Relaxed structures from a DFT study of the gas-phase reaction MoCl5 + SiH(NH2)3 → MoHCl4 + SiCl(NH2)3; second reactant: a molecular model of a hydride on nitride, surface modeled: silicon nitride

They can include metastable forms and fragments. Learned potentials proposed many of the starting structures.

The products' complex (5 Cl, 7 H, 1 Mo, 3 N and 1 Si atoms, doublet), relaxed in ωB97X-D3(BJ):
17
pbc="F F F"
Mo -2.347 -0.282 0.16
Cl -2.558 0.503 -1.963
Cl 0.93 -0.464 -2.353
Cl -4.383 -1.235 0.127
Cl -2.64 1.526 1.508
Cl -1.552 -1.883 1.602
N 2.575 1.102 -0.442
H 2.884 1.554 -1.286
H 3.099 1.364 0.377
Si 1.267 0.031 -0.395
H -1.185 -1.07 -0.685
N -0.267 0.764 0.142
H -0.161 1.121 1.089
H -0.483 1.575 -0.437
N 1.566 -1.191 0.722
H 2.444 -1.686 0.716
H 0.809 -1.73 1.12

The reactants' complex (5 Cl, 7 H, 1 Mo, 3 N and 1 Si atoms, doublet), relaxed in ωB97X-D3(BJ):
17
pbc="F F F"
Mo -1.787 1.473 0.055
Cl 0.062 2.399 -0.938
Cl -0.869 2.08 2.064
Cl -3.334 0.14 1.125
Cl -3.212 3.131 -0.241
Cl -2.118 0.33 -1.914
N 1.989 -1.782 0.801
H 1.887 -2.725 0.465
H 2.522 -1.717 1.653
Si 1.237 -0.434 0.089
H 1.82 0.748 0.749
N -0.528 -0.355 0.473
H -0.663 -0.51 1.469
H -1.011 -1.113 -0.006
N 1.247 -0.651 -1.596
H 2.102 -0.923 -2.057
H 0.655 -0.091 -2.191
